Relaxed structures from a DFT study of the reaction SiH2Cl2 → SiH2Cl* + Cl* (dissociative adsorption) on bare Cu(111)

They can include metastable forms and reference structures, such as a clean host or a free molecule. Learned potentials proposed many of the starting structures, and made any amorphous part.

A slab (Cl2Cu64H2Si), relaxed in r2SCAN+rVV10 with the first 32 atoms held:
69
Lattice="10.07 0 0 -5.035 8.7209 0 0 0 25" pbc="T T F"
Cu 0 1.454 6
Cu 2.518 1.454 6
Cu 5.035 1.454 6
Cu 7.553 1.454 6
Cu -1.259 3.634 6
Cu 1.259 3.634 6
Cu 3.776 3.634 6
Cu 6.294 3.634 6
Cu -2.517 5.814 6
Cu 0 5.814 6
Cu 2.517 5.814 6
Cu 5.035 5.814 6
Cu -3.776 7.994 6
Cu -1.259 7.994 6
Cu 1.259 7.994 6
Cu 3.776 7.994 6
Cu 1.259 0.727 8.056
Cu 3.776 0.727 8.056
Cu 6.294 0.727 8.056
Cu 8.811 0.727 8.056
Cu 0 2.907 8.056
Cu 2.517 2.907 8.056
Cu 5.035 2.907 8.056
Cu 7.552 2.907 8.056
Cu -1.259 5.087 8.056
Cu 1.259 5.087 8.056
Cu 3.776 5.087 8.056
Cu 6.294 5.087 8.056
Cu -2.518 7.267 8.056
Cu 0 7.267 8.056
Cu 2.518 7.267 8.056
Cu 5.035 7.267 8.056
Cu 2.511 0.009 10.101
Cu 5.027 0.013 10.113
Cu 7.546 0.012 10.111
Cu 10.061 0.009 10.101
Cu 1.252 2.188 10.092
Cu 3.775 2.181 10.106
Cu 6.286 2.175 10.142
Cu 8.798 2.181 10.105
Cu -0.005 4.365 10.087
Cu 2.507 4.365 10.087
Cu 5.027 4.36 10.101
Cu 7.545 4.36 10.1
Cu -1.265 6.543 10.09
Cu 1.251 6.546 10.091
Cu 3.767 6.543 10.091
Cu 6.286 6.545 10.098
Cu 0.008 1.459 12.132
Cu 2.49 1.46 12.132
Cu 1.249 3.646 12.125
Cu -1.247 3.667 12.115
Cu 3.744 3.669 12.117
Cu 6.284 3.68 12.14
Cu -2.527 5.827 12.13
Cu -0.009 5.821 12.126
Cu 2.507 5.821 12.126
Cu 5.025 5.826 12.13
Cu -3.785 7.997 12.135
Cu -1.29 7.977 12.12
Cu 1.249 7.97 12.131
Cu 3.79 7.975 12.12
Cu 4.985 1.463 12.197
Cu 7.583 1.458 12.194
H 4.641 1.493 13.776
H 7.934 1.464 13.771
Si 6.287 1.488 14.101
Cl 6.305 3.216 15.242
Cl 1.243 8.572 15.358

A slab (Cl2Cu64H2Si), relaxed in r2SCAN+rVV10 with the first 32 atoms held:
69
Lattice="10.07 0 0 -5.035 8.7209 0 0 0 25" pbc="T T F"
Cu 0 1.454 6
Cu 2.518 1.454 6
Cu 5.035 1.454 6
Cu 7.552 1.454 6
Cu -1.259 3.634 6
Cu 1.259 3.634 6
Cu 3.776 3.634 6
Cu 6.294 3.634 6
Cu -2.518 5.814 6
Cu 0 5.814 6
Cu 2.518 5.814 6
Cu 5.035 5.814 6
Cu -3.776 7.994 6
Cu -1.259 7.994 6
Cu 1.259 7.994 6
Cu 3.776 7.994 6
Cu 1.259 0.727 8.056
Cu 3.776 0.727 8.056
Cu 6.294 0.727 8.056
Cu 8.811 0.727 8.056
Cu 0 2.907 8.056
Cu 2.518 2.907 8.056
Cu 5.035 2.907 8.056
Cu 7.552 2.907 8.056
Cu -1.259 5.087 8.056
Cu 1.259 5.087 8.056
Cu 3.776 5.087 8.056
Cu 6.294 5.087 8.056
Cu -2.518 7.267 8.056
Cu 0 7.267 8.056
Cu 2.518 7.267 8.056
Cu 5.035 7.267 8.056
Cu 2.509 0.005 10.099
Cu 5.026 0.006 10.102
Cu 7.545 0.006 10.102
Cu 10.062 0.005 10.099
Cu 1.251 2.187 10.096
Cu 3.769 2.184 10.102
Cu 6.285 2.185 10.117
Cu 8.803 2.184 10.103
Cu -0.008 4.366 10.098
Cu 2.507 4.366 10.096
Cu 5.028 4.365 10.103
Cu 7.543 4.365 10.104
Cu -1.265 6.545 10.096
Cu 1.25 6.544 10.096
Cu 3.766 6.544 10.096
Cu 6.286 6.546 10.099
Cu -0.003 1.459 12.131
Cu 2.503 1.459 12.135
Cu 7.549 1.457 12.147
Cu -1.264 3.643 12.132
Cu 1.248 3.64 12.137
Cu 3.757 3.643 12.127
Cu 6.284 3.648 12.15
Cu -2.525 5.827 12.131
Cu -0.01 5.82 12.137
Cu 2.506 5.82 12.136
Cu 5.022 5.828 12.129
Cu -3.785 8.002 12.139
Cu -1.272 7.997 12.134
Cu 1.247 7.992 12.126
Cu 3.77 7.995 12.13
Cu 5.017 1.455 12.153
H 4.884 1.37 14.484
Cl 7.635 1.033 15.279
Cl 5.96 3.929 15.263
Si 5.802 1.906 15.525
H 5.35 1.654 16.904

A slab (Cl2Cu64H2Si), relaxed in r2SCAN+rVV10 with the first 32 atoms held:
69
Lattice="10.07 0 0 -5.035 8.7209 0 0 0 25" pbc="T T F"
Cu 0 1.454 6
Cu 2.518 1.454 6
Cu 5.035 1.454 6
Cu 7.553 1.454 6
Cu -1.259 3.634 6
Cu 1.259 3.634 6
Cu 3.776 3.634 6
Cu 6.294 3.634 6
Cu -2.517 5.814 6
Cu 0 5.814 6
Cu 2.517 5.814 6
Cu 5.035 5.814 6
Cu -3.776 7.994 6
Cu -1.259 7.994 6
Cu 1.259 7.994 6
Cu 3.776 7.994 6
Cu 1.259 0.727 8.056
Cu 3.776 0.727 8.056
Cu 6.294 0.727 8.056
Cu 8.811 0.727 8.056
Cu 0 2.907 8.056
Cu 2.517 2.907 8.056
Cu 5.035 2.907 8.056
Cu 7.552 2.907 8.056
Cu -1.259 5.087 8.056
Cu 1.259 5.087 8.056
Cu 3.776 5.087 8.056
Cu 6.294 5.087 8.056
Cu -2.518 7.267 8.056
Cu 0 7.267 8.056
Cu 2.518 7.267 8.056
Cu 5.035 7.267 8.056
Cu 2.514 0.001 10.097
Cu 5.022 0.013 10.124
Cu 7.543 0.005 10.083
Cu 10.064 0.007 10.092
Cu 1.263 2.178 10.097
Cu 3.782 2.179 10.1
Cu 6.276 2.195 10.14
Cu 8.804 2.185 10.083
Cu -0.006 4.366 10.086
Cu 2.509 4.36 10.089
Cu 5.033 4.365 10.118
Cu 7.544 4.366 10.1
Cu -1.283 6.547 10.131
Cu 1.25 6.546 10.079
Cu 3.785 6.534 10.122
Cu 6.287 6.536 10.117
Cu 7.577 1.444 12.115
Cu -0.015 1.46 12.133
Cu -1.232 3.621 12.102
Cu 1.24 3.646 12.132
Cu 3.723 3.641 12.104
Cu 0.011 5.814 12.114
Cu 2.49 5.819 12.126
Cu -3.812 8.03 12.105
Cu 1.273 7.98 12.108
Cu 3.758 8.011 12.13
Cu 2.477 1.47 12.154
Cu 5.066 1.461 12.221
Cu 6.305 3.614 12.165
Cu -2.491 5.83 12.17
Cu 4.973 5.846 12.192
Cu -1.276 7.994 12.178
H 5.192 1.508 13.957
Cl 6.276 5.085 14.006
Si 3.638 1.218 14.096
Cl -1.359 7.992 14.931
H 3.297 2.082 15.253

A slab (Cl2Cu64H2Si), relaxed in r2SCAN+rVV10 with the first 32 atoms held:
69
Lattice="10.07 0 0 -5.035 8.7209 0 0 0 25" pbc="T T F"
Cu 0 1.454 6
Cu 2.518 1.454 6
Cu 5.035 1.454 6
Cu 7.553 1.454 6
Cu -1.259 3.634 6
Cu 1.259 3.634 6
Cu 3.776 3.634 6
Cu 6.294 3.634 6
Cu -2.517 5.814 6
Cu 0 5.814 6
Cu 2.517 5.814 6
Cu 5.035 5.814 6
Cu -3.776 7.994 6
Cu -1.259 7.994 6
Cu 1.259 7.994 6
Cu 3.776 7.994 6
Cu 1.259 0.727 8.056
Cu 3.776 0.727 8.056
Cu 6.294 0.727 8.056
Cu 8.811 0.727 8.056
Cu 0 2.907 8.056
Cu 2.517 2.907 8.056
Cu 5.035 2.907 8.056
Cu 7.552 2.907 8.056
Cu -1.259 5.087 8.056
Cu 1.259 5.087 8.056
Cu 3.776 5.087 8.056
Cu 6.294 5.087 8.056
Cu -2.518 7.267 8.056
Cu 0 7.267 8.056
Cu 2.518 7.267 8.056
Cu 5.035 7.267 8.056
Cu 2.516 0.016 10.105
Cu 5.036 0.021 10.112
Cu 7.545 0.002 10.088
Cu 10.062 0.003 10.092
Cu 1.258 2.188 10.098
Cu 3.785 2.172 10.096
Cu 6.276 2.199 10.146
Cu 8.799 2.187 10.081
Cu -0.003 4.367 10.093
Cu 2.512 4.363 10.089
Cu 5.02 4.36 10.13
Cu 7.537 4.367 10.104
Cu -1.282 6.532 10.107
Cu 1.251 6.548 10.077
Cu 3.786 6.532 10.122
Cu 6.286 6.533 10.11
Cu 7.578 1.442 12.118
Cu -0.017 1.46 12.12
Cu -1.239 3.622 12.103
Cu 3.699 3.612 12.144
Cu 1.228 3.652 12.142
Cu 0.012 5.821 12.12
Cu 2.494 5.818 12.123
Cu -3.791 8.03 12.097
Cu -1.257 7.989 12.102
Cu 1.273 7.977 12.12
Cu 3.765 8.007 12.13
Cu 5.066 1.42 12.239
Cu 2.489 1.475 12.159
Cu 6.3 3.615 12.177
Cu -2.473 5.847 12.172
Cu 4.978 5.84 12.19
H 5.147 1.379 13.999
Cl 6.336 5.135 14.005
Si 3.838 2.261 14.087
Cl 2.498 0.981 15.084
H 4.197 3.26 15.122

A slab (Cl2Cu64H2Si), relaxed in r2SCAN+rVV10 with the first 32 atoms held:
69
Lattice="10.07 0 0 -5.035 8.7209 0 0 0 25" pbc="T T F"
Cu 0 1.454 6
Cu 2.518 1.454 6
Cu 5.035 1.454 6
Cu 7.553 1.454 6
Cu -1.259 3.634 6
Cu 1.259 3.634 6
Cu 3.776 3.634 6
Cu 6.294 3.634 6
Cu -2.517 5.814 6
Cu 0 5.814 6
Cu 2.517 5.814 6
Cu 5.035 5.814 6
Cu -3.776 7.994 6
Cu -1.259 7.994 6
Cu 1.259 7.994 6
Cu 3.776 7.994 6
Cu 1.259 0.727 8.056
Cu 3.776 0.727 8.056
Cu 6.294 0.727 8.056
Cu 8.811 0.727 8.056
Cu 0 2.907 8.056
Cu 2.517 2.907 8.056
Cu 5.035 2.907 8.056
Cu 7.552 2.907 8.056
Cu -1.259 5.087 8.056
Cu 1.259 5.087 8.056
Cu 3.776 5.087 8.056
Cu 6.294 5.087 8.056
Cu -2.518 7.267 8.056
Cu 0 7.267 8.056
Cu 2.518 7.267 8.056
Cu 5.035 7.267 8.056
Cu 2.515 0.005 10.092
Cu 5.025 0.004 10.091
Cu 7.545 0.022 10.12
Cu 10.064 0.003 10.093
Cu 1.266 2.18 10.103
Cu 3.773 2.204 10.09
Cu 6.28 2.18 10.13
Cu 8.796 2.188 10.112
Cu 5.035 4.348 10.147
Cu -0.023 4.353 10.113
Cu 2.527 4.361 10.112
Cu 7.546 4.354 10.105
Cu -1.262 6.546 10.094
Cu 1.254 6.54 10.078
Cu 3.768 6.543 10.088
Cu 6.288 6.539 10.083
Cu 0.021 1.437 12.101
Cu 2.53 1.431 12.149
Cu 4.975 1.415 12.141
Cu 1.246 3.646 12.111
Cu 0.001 5.832 12.121
Cu 2.499 5.85 12.118
Cu -2.527 5.851 12.105
Cu 5.03 5.857 12.12
Cu -3.784 7.995 12.125
Cu -1.269 7.975 12.147
Cu 1.24 7.985 12.119
Cu 3.774 7.993 12.127
Cu 7.539 1.403 12.185
Cu -1.221 3.665 12.176
Cu 3.756 3.694 12.234
Cu 6.269 3.664 12.174
Cl 7.573 2.919 14.002
H 3.825 3.795 13.977
Si 3.638 2.224 14.088
H 4.739 1.851 15.01
Cl 1.913 2.057 15.26

A slab (Cl2Cu64H2Si), relaxed in r2SCAN+rVV10 with the first 32 atoms held:
69
Lattice="10.07 0 0 -5.035 8.7209 0 0 0 25" pbc="T T F"
Cu 0 1.454 6
Cu 2.518 1.454 6
Cu 5.035 1.454 6
Cu 7.552 1.454 6
Cu -1.259 3.634 6
Cu 1.259 3.634 6
Cu 3.776 3.634 6
Cu 6.294 3.634 6
Cu -2.518 5.814 6
Cu 0 5.814 6
Cu 2.518 5.814 6
Cu 5.035 5.814 6
Cu -3.776 7.994 6
Cu -1.259 7.994 6
Cu 1.259 7.994 6
Cu 3.776 7.994 6
Cu 1.259 0.727 8.056
Cu 3.776 0.727 8.056
Cu 6.294 0.727 8.056
Cu 8.811 0.727 8.056
Cu 0 2.907 8.056
Cu 2.518 2.907 8.056
Cu 5.035 2.907 8.056
Cu 7.552 2.907 8.056
Cu -1.259 5.087 8.056
Cu 1.259 5.087 8.056
Cu 3.776 5.087 8.056
Cu 6.294 5.087 8.056
Cu -2.518 7.267 8.056
Cu 0 7.267 8.056
Cu 2.518 7.267 8.056
Cu 5.035 7.267 8.056
Cu 2.514 0.002 10.087
Cu 5.032 0.003 10.084
Cu 7.546 0.018 10.105
Cu 10.059 0.014 10.098
Cu 1.244 2.183 10.095
Cu 3.774 2.185 10.082
Cu 6.303 2.197 10.141
Cu 8.795 2.179 10.082
Cu -2.517 4.36 10.126
Cu -0.008 4.36 10.094
Cu 2.508 4.364 10.086
Cu 5.037 4.368 10.104
Cu -1.281 6.534 10.116
Cu 1.257 6.547 10.076
Cu 3.785 6.533 10.109
Cu 6.288 6.532 10.105
Cu 5.006 1.444 12.108
Cu 2.512 1.458 12.121
Cu -1.217 3.61 12.148
Cu 1.269 3.644 12.132
Cu 3.738 3.62 12.101
Cu 0.01 5.821 12.114
Cu 2.492 5.818 12.119
Cu -3.781 8.034 12.093
Cu -1.26 8.011 12.118
Cu 1.244 7.985 12.109
Cu 3.766 7.991 12.109
Cu 7.553 1.441 12.211
Cu -0.005 1.467 12.166
Cu 6.272 3.609 12.165
Cu -2.479 5.847 12.175
Cu 4.979 5.845 12.171
Cl 6.267 5.103 13.994
Si -1.025 2.251 14.188
Cl 7.246 1.259 14.807
H -1.194 3.603 14.792
H 0.015 1.569 15.003
